Relaxed structures from a DFT study of CH2N(CH)CHC adsorbed on Ni-terminated δ-Ni2Si(100) (axes b < a < c)

They can include metastable forms and reference structures, such as a clean host or a free molecule. Learned potentials proposed many of the starting structures, and made any amorphous part.

A slab (C4H4NNi48Si24), relaxed in rev-vdW-DF2 with the first 32 atoms held:
81
Lattice="10.2355 0 0 -0.551 10.2207 0 0 0 22.5" pbc="T T F"
Ni 0.311 1.679 6
Ni 7.85 4.234 6
Ni 5.154 6.789 6
Ni 2.457 9.344 6
Ni 4.737 0.949 6.646
Ni 2.041 3.504 6.646
Ni 9.58 6.059 6.646
Ni 6.883 8.614 6.646
Si 9.008 0.055 6.872
Si 6.311 2.61 6.872
Si 3.615 5.165 6.872
Si 0.918 7.72 6.872
Si 2.542 1.332 7.232
Si -0.155 3.887 7.232
Si 7.384 6.443 7.232
Si 4.687 8.998 7.232
Ni 8.507 2.226 7.459
Ni 5.81 4.782 7.459
Ni 3.114 7.337 7.459
Ni 0.417 9.892 7.459
Ni 6.777 0.401 8.104
Ni 4.081 2.956 8.104
Ni 1.384 5.511 8.104
Ni 8.923 8.067 8.104
Ni 0.762 2.154 8.508
Ni 8.3 4.709 8.508
Ni 5.604 7.264 8.508
Ni 2.907 9.819 8.508
Ni 9.268 0.329 9.154
Ni 6.571 2.884 9.154
Ni 3.874 5.439 9.154
Ni 1.178 7.994 9.154
Si 2.292 3.76 9.24
Si 5.019 1.219 9.429
Si 9.827 6.336 9.36
Si 7.142 8.891 9.359
Si 3.357 7.604 9.735
Si 8.713 2.474 9.804
Si 6.048 5.01 9.787
Si 0.66 10.121 9.805
Ni 2.789 1.564 9.92
Ni 0.077 4.144 9.903
Ni 7.62 6.696 9.931
Ni 4.923 9.248 9.96
Ni 7.218 0.794 10.541
Ni 9.343 8.502 10.532
Ni 4.547 3.347 10.58
Ni 1.762 6.09 10.572
Ni 7.894 4.314 11.027
Ni 5.171 6.834 11.026
Ni 0.269 1.661 11.07
Ni 2.538 9.303 11.095
Ni 1.947 3.441 11.416
Ni 9.616 6.003 11.617
Ni 6.87 8.577 11.59
Ni 4.708 1.022 11.707
Si 3.567 5.171 11.68
Si 2.468 1.304 12.228
Ni 8.378 2.219 12.228
Si -0.203 3.827 12.245
Ni 0.415 9.809 12.226
Si 8.971 0.001 12.267
Ni 5.792 4.773 12.274
Si 7.397 6.433 12.26
Si 0.906 7.593 12.297
Si 4.669 9.001 12.283
Ni 3.173 7.274 12.586
Si 6.179 2.496 12.815
Ni 6.782 0.321 12.921
Ni 1.539 5.305 12.938
Ni 8.915 8.025 12.894
Ni 3.724 3.165 13
C 5.304 3.684 13.899
C 2.882 4.563 14.123
C 5.193 4.926 14.542
C 3.708 6.85 14.529
N 3.927 5.455 14.618
H 4.599 7.412 14.834
H 2.433 3.97 14.943
H 5.999 5.465 15.049
H 2.799 7.16 15.059

A slab (C4H4NNi48Si24), relaxed in rev-vdW-DF2 with the first 32 atoms held:
81
Lattice="10.2355 0 0 -0.551 10.2207 0 0 0 22.5" pbc="T T F"
Ni 0.311 1.679 6
Ni 7.85 4.234 6
Ni 5.154 6.789 6
Ni 2.457 9.344 6
Ni 4.737 0.949 6.646
Ni 2.041 3.504 6.646
Ni 9.58 6.059 6.646
Ni 6.883 8.614 6.646
Si 9.008 0.055 6.872
Si 6.311 2.61 6.872
Si 3.615 5.165 6.872
Si 0.918 7.72 6.872
Si 2.542 1.332 7.232
Si -0.155 3.887 7.232
Si 7.384 6.443 7.232
Si 4.687 8.998 7.232
Ni 8.507 2.226 7.459
Ni 5.81 4.782 7.459
Ni 3.114 7.337 7.459
Ni 0.417 9.892 7.459
Ni 6.777 0.401 8.104
Ni 4.081 2.956 8.104
Ni 1.384 5.511 8.104
Ni 8.923 8.067 8.104
Ni 0.762 2.154 8.508
Ni 8.3 4.709 8.508
Ni 5.604 7.264 8.508
Ni 2.907 9.819 8.508
Ni 9.268 0.329 9.154
Ni 6.571 2.884 9.154
Ni 3.874 5.439 9.154
Ni 1.178 7.994 9.154
Si 7.131 8.889 9.244
Si 4.994 1.226 9.321
Si 9.856 6.326 9.309
Si 2.313 3.792 9.416
Si 8.747 2.47 9.784
Si 6.001 5.037 9.802
Ni 7.629 6.691 9.834
Si 3.338 7.544 9.792
Si 0.648 10.127 9.798
Ni 2.77 1.583 9.923
Ni 0.085 4.124 9.93
Ni 4.906 9.242 9.909
Ni 7.199 0.864 10.533
Ni 4.515 3.371 10.544
Ni 1.77 5.96 10.542
Ni 9.351 8.489 10.578
Ni 0.384 1.73 11.055
Ni 7.802 4.246 11.064
Ni 5.189 6.885 11.125
Ni 2.472 9.291 11.097
Ni 6.895 8.656 11.421
Ni 4.733 0.891 11.537
Ni 9.552 6.032 11.52
Ni 2.047 3.491 11.659
Si 6.26 2.559 12.149
Si 7.41 6.405 12.076
Si 2.555 1.246 12.235
Ni 8.488 2.174 12.221
Si 10.013 3.862 12.234
Si 0.802 7.649 12.239
Si 4.591 8.955 12.223
Si 8.403 10.191 12.21
Ni 5.684 4.807 12.28
Ni 3.067 7.176 12.306
Ni 0.37 9.853 12.259
Ni 6.794 0.35 12.934
Ni 4.099 2.792 12.94
Si 3.371 4.882 12.948
Ni 1.224 5.48 12.939
Ni 8.71 7.989 13.015
C 4.607 6.309 13.116
C 5.397 9.091 13.908
C 5.522 6.661 14.162
N 6.078 7.886 14.361
C 7.481 7.959 14.672
H 4.755 9.489 14.712
H 5.942 5.874 14.799
H 7.798 7.062 15.227
H 7.71 8.894 15.198

A slab (C4H4NNi48Si24), relaxed in rev-vdW-DF2 with the first 32 atoms held:
81
Lattice="10.2355 0 0 -0.551 10.2207 0 0 0 22.5" pbc="T T F"
Ni 0.311 1.679 6
Ni 7.85 4.234 6
Ni 5.154 6.789 6
Ni 2.457 9.344 6
Ni 4.737 0.949 6.646
Ni 2.041 3.504 6.646
Ni 9.58 6.059 6.646
Ni 6.883 8.614 6.646
Si 9.008 0.055 6.872
Si 6.311 2.61 6.872
Si 3.615 5.165 6.872
Si 0.918 7.72 6.872
Si 2.542 1.332 7.232
Si -0.155 3.887 7.232
Si 7.384 6.443 7.232
Si 4.687 8.998 7.232
Ni 8.507 2.226 7.459
Ni 5.81 4.782 7.459
Ni 3.114 7.337 7.459
Ni 0.417 9.892 7.459
Ni 6.777 0.401 8.104
Ni 4.081 2.956 8.104
Ni 1.384 5.511 8.104
Ni 8.923 8.067 8.104
Ni 0.762 2.154 8.508
Ni 8.3 4.709 8.508
Ni 5.604 7.264 8.508
Ni 2.907 9.819 8.508
Ni 9.268 0.329 9.154
Ni 6.571 2.884 9.154
Ni 3.874 5.439 9.154
Ni 1.178 7.994 9.154
Si 2.3 3.775 9.349
Si 7.142 8.879 9.264
Si 4.991 1.235 9.361
Si 9.843 6.332 9.371
Si 8.728 2.483 9.782
Si 6.027 5.016 9.783
Si 3.349 7.563 9.785
Si 0.651 10.134 9.773
Ni 2.766 1.569 9.946
Ni 0.079 4.137 9.944
Ni 7.622 6.694 9.927
Ni 4.928 9.255 9.873
Ni 4.477 3.377 10.529
Ni 1.81 5.959 10.549
Ni 7.191 0.859 10.572
Ni 9.36 8.513 10.566
Ni 7.876 4.321 11.041
Ni 2.513 9.344 11.023
Ni 0.317 1.707 11.086
Ni 5.216 6.827 11.071
Ni 6.909 8.628 11.454
Ni 4.715 0.886 11.602
Ni 2.008 3.48 11.578
Ni 9.513 6.072 11.616
Si 9.051 0.112 12.145
Si 4.645 8.935 12.143
Ni 8.418 2.271 12.219
Ni 5.739 4.686 12.201
Si 0.864 7.61 12.212
Ni 0.452 9.819 12.199
Si 2.51 1.311 12.267
Si 6.184 2.474 12.291
Si -0.184 3.888 12.266
Si 3.526 5.065 12.318
Si 7.276 6.396 12.261
Ni 3.101 7.276 12.281
Ni 4.011 2.892 12.921
Ni 1.336 5.459 12.92
Ni 6.74 0.202 12.967
Ni 8.837 8.068 13.009
C 7.822 9.541 13.691
C 7.556 6.99 14.047
C 6.782 9.236 14.581
H 7.908 6.214 14.739
N 6.541 7.824 14.694
H 5.306 6.249 15.209
C 5.446 7.327 15.219
H 6.443 9.831 15.434
H 4.723 7.996 15.682

A slab (C4H4NNi48Si24), relaxed in rev-vdW-DF2 with the first 32 atoms held:
81
Lattice="10.2355 0 0 -0.551 10.2207 0 0 0 22.5" pbc="T T F"
Ni 0.311 1.679 6
Ni 7.85 4.234 6
Ni 5.154 6.789 6
Ni 2.457 9.344 6
Ni 4.737 0.949 6.646
Ni 2.041 3.504 6.646
Ni 9.58 6.059 6.646
Ni 6.883 8.614 6.646
Si 9.008 0.055 6.872
Si 6.311 2.61 6.872
Si 3.615 5.165 6.872
Si 0.918 7.72 6.872
Si 2.542 1.332 7.232
Si -0.155 3.887 7.232
Si 7.384 6.443 7.232
Si 4.687 8.998 7.232
Ni 8.507 2.226 7.459
Ni 5.81 4.782 7.459
Ni 3.114 7.337 7.459
Ni 0.417 9.892 7.459
Ni 6.777 0.401 8.104
Ni 4.081 2.956 8.104
Ni 1.384 5.511 8.104
Ni 8.923 8.067 8.104
Ni 0.762 2.154 8.508
Ni 8.3 4.709 8.508
Ni 5.604 7.264 8.508
Ni 2.907 9.819 8.508
Ni 9.268 0.329 9.154
Ni 6.571 2.884 9.154
Ni 3.874 5.439 9.154
Ni 1.178 7.994 9.154
Si 5.011 1.207 9.308
Si 2.292 3.758 9.364
Si 9.821 6.341 9.365
Si 7.151 8.882 9.37
Si 6.06 5.033 9.732
Si 3.361 7.606 9.726
Si 8.741 2.483 9.803
Si 0.644 10.134 9.79
Ni 2.799 1.577 9.909
Ni 0.099 4.146 9.93
Ni 4.937 9.244 9.944
Ni 7.622 6.679 9.983
Ni 7.235 0.838 10.541
Ni 9.332 8.513 10.539
Ni 4.596 3.348 10.626
Ni 1.742 6.074 10.564
Ni 5.185 6.819 11.008
Ni 0.382 1.741 11.051
Ni 7.745 4.261 11.132
Ni 2.48 9.284 11.06
Ni 4.753 0.892 11.534
Si 3.599 5.204 11.551
Ni 9.595 5.99 11.632
Ni 6.861 8.571 11.606
Ni 2.118 3.405 11.679
Si 2.559 1.161 12.179
Si 6.301 2.555 12.2
Si -0.174 3.866 12.209
Si 0.839 7.65 12.209
Ni 0.356 9.852 12.235
Ni 8.526 2.174 12.256
Si 7.348 6.384 12.311
Si 4.693 8.975 12.284
Si 8.367 10.172 12.338
Ni 5.629 4.769 12.497
Ni 3.13 7.361 12.466
Ni 6.738 0.375 12.909
Ni 8.883 7.995 12.905
Ni 1.634 5.401 13.031
Ni 4.122 2.64 13.057
C 3.379 5.987 13.6
C 2.182 3.811 13.919
C 4.23 5.023 14.191
H 1.601 2.997 14.37
N 3.491 3.834 14.486
H 5.089 5.234 14.839
C 4.085 2.671 15.028
H 3.381 1.983 15.499
H 5.032 2.839 15.543

A slab (C4H4NNi48Si24), relaxed in rev-vdW-DF2 with the first 32 atoms held:
81
Lattice="10.2355 0 0 -0.551 10.2207 0 0 0 22.5" pbc="T T F"
Ni 0.311 1.679 6
Ni 7.85 4.234 6
Ni 5.154 6.789 6
Ni 2.457 9.344 6
Ni 4.737 0.949 6.646
Ni 2.041 3.504 6.646
Ni 9.58 6.059 6.646
Ni 6.883 8.614 6.646
Si 9.008 0.055 6.872
Si 6.311 2.61 6.872
Si 3.615 5.165 6.872
Si 0.918 7.72 6.872
Si 2.542 1.332 7.232
Si -0.155 3.887 7.232
Si 7.384 6.443 7.232
Si 4.687 8.998 7.232
Ni 8.507 2.226 7.459
Ni 5.81 4.782 7.459
Ni 3.114 7.337 7.459
Ni 0.417 9.892 7.459
Ni 6.777 0.401 8.104
Ni 4.081 2.956 8.104
Ni 1.384 5.511 8.104
Ni 8.923 8.067 8.104
Ni 0.762 2.154 8.508
Ni 8.3 4.709 8.508
Ni 5.604 7.264 8.508
Ni 2.907 9.819 8.508
Ni 9.268 0.329 9.154
Ni 6.571 2.884 9.154
Ni 3.874 5.439 9.154
Ni 1.178 7.994 9.154
Si 4.993 1.227 9.348
Si 9.834 6.328 9.34
Si 2.297 3.78 9.372
Si 7.139 8.88 9.354
Si 8.725 2.483 9.769
Si 6.015 5.025 9.781
Si 3.362 7.569 9.789
Si 0.651 10.147 9.78
Ni 2.773 1.582 9.916
Ni 7.622 6.695 9.95
Ni 4.926 9.246 9.92
Ni 0.078 4.15 9.96
Ni 7.187 0.814 10.511
Ni 4.464 3.383 10.532
Ni 1.83 5.939 10.568
Ni 9.363 8.504 10.555
Ni 0.343 1.725 11.04
Ni 7.846 4.301 11.011
Ni 2.514 9.402 11.021
Ni 5.256 6.869 11.055
Ni 4.719 0.938 11.578
Ni 1.993 3.549 11.622
Ni 9.486 6.102 11.612
Ni 6.961 8.574 11.61
Si 0.953 7.764 11.962
Si 8.972 0.076 12.13
Si 2.53 1.363 12.25
Ni 8.399 2.202 12.155
Si 10.025 3.726 12.235
Ni 5.702 4.743 12.185
Ni 3.164 7.342 12.227
Si 4.732 9.001 12.245
Ni 0.428 9.921 12.247
Si 6.204 2.558 12.307
Si 7.307 6.34 12.35
Si 3.497 5.116 12.406
Ni 6.761 0.383 12.88
Ni 4.025 2.933 12.916
Ni 1.348 5.77 13.007
Ni 9.033 8.265 13.057
C 9.816 5.133 13.321
C 7.718 7.08 14.029
C 9.882 5.857 14.482
N 9.044 7.058 14.566
H 7.006 7.636 14.65
C 9.555 8.284 15.005
H 0.361 8.26 15.327
H -0.12 5.464 15.477
H 8.859 8.945 15.528
